Relaxed point defects in BaSb2O6 (P-31m)

Each is one defect in a periodic cell, named by the atoms that it adds and removes. Nearby atoms may have rearranged, and its site needn't be the most stable one. Unless it was free, the lattice is the bulk crystal's, which may come from another functional.

One interstitial Sb atom (Ba8O48Sb17, charge +2, atomic moments summing to 0.6 μB), relaxed in r2SCAN:
73
Lattice="-5.3231 -9.2198 0 -10.6461 0 0 0 0 -11.6151" pbc="T T T"
Sb -13.076 -7.587 -11.583
Ba -7.964 -4.597 -11.6
Ba -2.734 -4.193 -11.569
Ba -0.275 -0.151 -11.602
O -8.996 -6.4 -9.85
O -9.092 -2.739 -9.893
O -1.154 -1.896 -9.871
O -8.446 -9.191 -9.849
O -14.018 -9.019 -9.768
O -11.76 -7.442 -9.807
O -6.261 -7.392 -9.771
O -11.286 -4.652 -9.827
O -5.944 -4.534 -9.794
O -3.831 -2.655 -9.828
O -6.433 -1.667 -9.813
O -3.605 -6.23 -9.615
Sb -7.934 -7.658 -8.702
Sb -10.596 -6.137 -8.706
Sb -10.691 -3.084 -8.727
Sb -5.416 -2.974 -8.664
Sb -8.081 -1.472 -8.734
Sb -5.343 -6.037 -8.629
Sb -2.69 -1.513 -8.644
Sb -13.359 -7.603 -8.457
O -9.728 -1.71 -7.655
O -7.366 -9.202 -7.562
O -9.613 -7.481 -7.635
O -6.99 -6.338 -7.562
O -9.995 -4.584 -7.621
O -1.676 -2.852 -7.583
O -7.07 -2.761 -7.599
O -4.342 -1.703 -7.556
O -12.794 -9.217 -7.519
O -12.162 -6.407 -7.484
O -4.794 -4.483 -7.514
O -4.327 -7.284 -7.401
Ba -10.66 -9.212 -5.784
Ba -7.949 -4.587 -5.786
Ba -2.667 -4.621 -5.786
Ba -0.033 -0.019 -5.785
O -8.478 -0.101 -4.173
O -11.64 -7.331 -4.082
O -3.738 -6.47 -4.06
O -6.286 -1.909 -4.067
O -8.983 -6.363 -3.958
O -5.929 -4.742 -3.987
O -8.994 -2.882 -4.017
O -3.652 -2.906 -4.024
O -11.658 -1.777 -4.013
O -3.315 -0.027 -3.995
O -6.359 -7.565 -3.933
O -11.296 -4.583 -3.94
Sb -13.276 -7.764 -3.108
Sb -7.907 -1.607 -2.953
Sb -8.026 -7.715 -2.855
Sb -10.625 -6.107 -2.866
Sb -5.291 -3.205 -2.919
Sb -10.606 -3.044 -2.873
Sb -2.661 -1.575 -2.931
Sb -5.325 -6.265 -2.85
O -7.207 -0.01 -1.958
O -14.841 -7.635 -1.819
O -9.678 -7.446 -1.751
O -12.332 -6.464 -1.759
O -4.67 -4.739 -1.769
O -6.907 -2.882 -1.791
O -4.221 -1.997 -1.751
O -9.538 -1.726 -1.809
O -6.928 -6.503 -1.69
O -10.047 -4.59 -1.724
O -12.189 -2.718 -1.724
O -2.23 -0.049 -1.707
Ba -4.975 -0.276 -0.018

O in place of one Ba atom (Ba7O49Sb16, charge +4, atomic moments summing to 1.7 μB), loosely relaxed in r2SCAN:
72
Lattice="-5.3231 -9.2198 0 -10.6461 0 0 0 0 -11.6151" pbc="T T T"
Ba -13.266 -4.552 -11.574
Ba -10.688 -9.183 -11.53
Ba -7.919 -4.648 -11.531
O -14.314 -6.367 -9.884
O -8.643 -9.213 -9.84
O -11.674 -7.366 -9.826
O -6.428 -7.307 -9.786
O -9.065 -6.385 -9.834
O -11.273 -4.566 -9.833
O -5.845 -4.57 -9.831
O -8.958 -2.903 -9.823
O -3.624 -2.82 -9.843
O -6.308 -1.821 -9.835
O -11.618 -1.716 -9.843
O -8.44 -0.013 -9.785
Sb -10.642 -3.015 -8.756
Sb -2.589 -1.507 -8.762
Sb -8.113 -7.702 -8.72
Sb -13.286 -7.578 -8.723
Sb -10.669 -6.068 -8.702
Sb -5.228 -6.071 -8.725
Sb -5.223 -3.05 -8.708
Sb -7.925 -1.666 -8.72
O -12.676 -9.212 -7.757
O -6.956 -6.356 -7.764
O -7.422 -9.155 -7.593
O -14.934 -7.43 -7.622
O -12.297 -6.347 -7.559
O -4.65 -4.6 -7.565
O -10.08 -4.55 -7.589
O -12.208 -2.718 -7.552
O -9.524 -1.807 -7.585
O -4.204 -1.776 -7.6
O -9.648 -7.354 -7.539
O -6.843 -2.809 -7.539
Ba -13.215 -4.465 -5.895
Ba -8.09 -4.521 -5.902
Ba -10.673 -0.062 -5.925
Ba -5.201 -0.064 -5.902
O -11.471 -7.428 -4.083
O -11.187 -4.658 -4.061
O -6.01 -4.458 -4.097
O -3.787 -2.789 -4.092
O -1.065 -1.817 -4.074
O -13.918 -9.141 -4.009
O -6.284 -7.395 -4.03
O -8.858 -6.297 -3.966
O -6.377 -1.634 -3.991
O -8.518 -9.19 -3.909
O -9.052 -2.75 -3.919
O -14.336 -6.424 -3.589
Sb -13.025 -7.71 -2.998
Sb -5.459 -5.937 -3.006
Sb -2.695 -1.626 -2.957
Sb -7.906 -7.637 -2.889
Sb -10.502 -6.105 -2.879
Sb -10.726 -3.112 -2.949
Sb -5.378 -2.951 -2.899
Sb -7.997 -1.464 -2.889
O -1.701 -2.92 -1.861
O -12.161 -6.428 -1.793
O -9.998 -4.528 -1.774
O -4.793 -4.536 -1.811
O -7.02 -2.758 -1.773
O -4.289 -1.72 -1.792
O -1.9 -0.089 -1.801
O -12.789 -9.155 -1.719
O -9.496 -7.414 -1.747
O -6.797 -6.482 -1.7
O -9.735 -1.656 -1.705
O -10.282 -0.25 -1.188
O -0.804 -0.326 -0.693
